Relaxed surfaces of Ag3Cu5O4 (C2/m)

Miller indices refer to the conventional cell with roughly a = 7.0 Å, b = 5.8 Å, c = 9.2 Å, beta = 103.0°. A slab's termination, or an adsorbate's site, needn't be the most stable one. Unless it was free, the lattice is the bulk crystal's, which may come from another functional.

A (001) slab (12 Ag, 20 Cu and 16 O atoms), relaxed in r2SCAN+U:
48
Lattice="5.8665 0 0 0 7.0816 0 0 0 31.346" pbc="T T F"
O 0 2.571 8.29
O 2.933 5.441 8.288
Ag 0 0.402 8.385
Ag 2.933 0.54 8.568
Cu 1.468 5.473 9.348
Cu 4.398 5.473 9.348
Cu 1.437 2.569 9.391
Cu 4.429 2.569 9.391
O 2.933 2.588 10.489
O 0 5.633 10.466
Ag 0 0.609 11.325
Cu 2.933 0.996 11.43
Cu 0 4.056 11.416
Ag 2.933 4.477 11.569
O 0 2.51 12.433
O 2.933 6.496 12.384
Cu 1.455 2.894 13.483
Cu 4.411 2.894 13.483
Cu 1.486 6.621 13.499
Cu 4.381 6.621 13.499
O 2.933 3.262 14.507
O 0 6.684 14.564
Ag 2.933 5.04 15.645
Ag 0 1.385 15.701
Ag 2.933 1.516 15.675
Ag 0 4.909 15.671
O 0 3.163 16.839
O 2.933 6.823 16.782
Cu 1.448 6.886 17.847
Cu 4.419 6.886 17.847
Cu 1.478 3.532 17.863
Cu 4.389 3.532 17.863
O 2.933 3.916 18.913
O 0 7.011 18.962
Ag 0 1.948 19.777
Cu 2.933 2.37 19.93
Cu 0 5.43 19.916
Ag 2.933 5.816 20.021
O 2.933 0.792 20.88
O 0 3.837 20.857
Cu 1.465 0.952 21.998
Cu 4.402 0.952 21.998
Cu 1.496 3.856 21.955
Cu 4.37 3.856 21.955
Ag 0 5.885 22.778
Ag 2.933 6.023 22.961
O 0 0.984 23.058
O 2.933 3.854 23.056
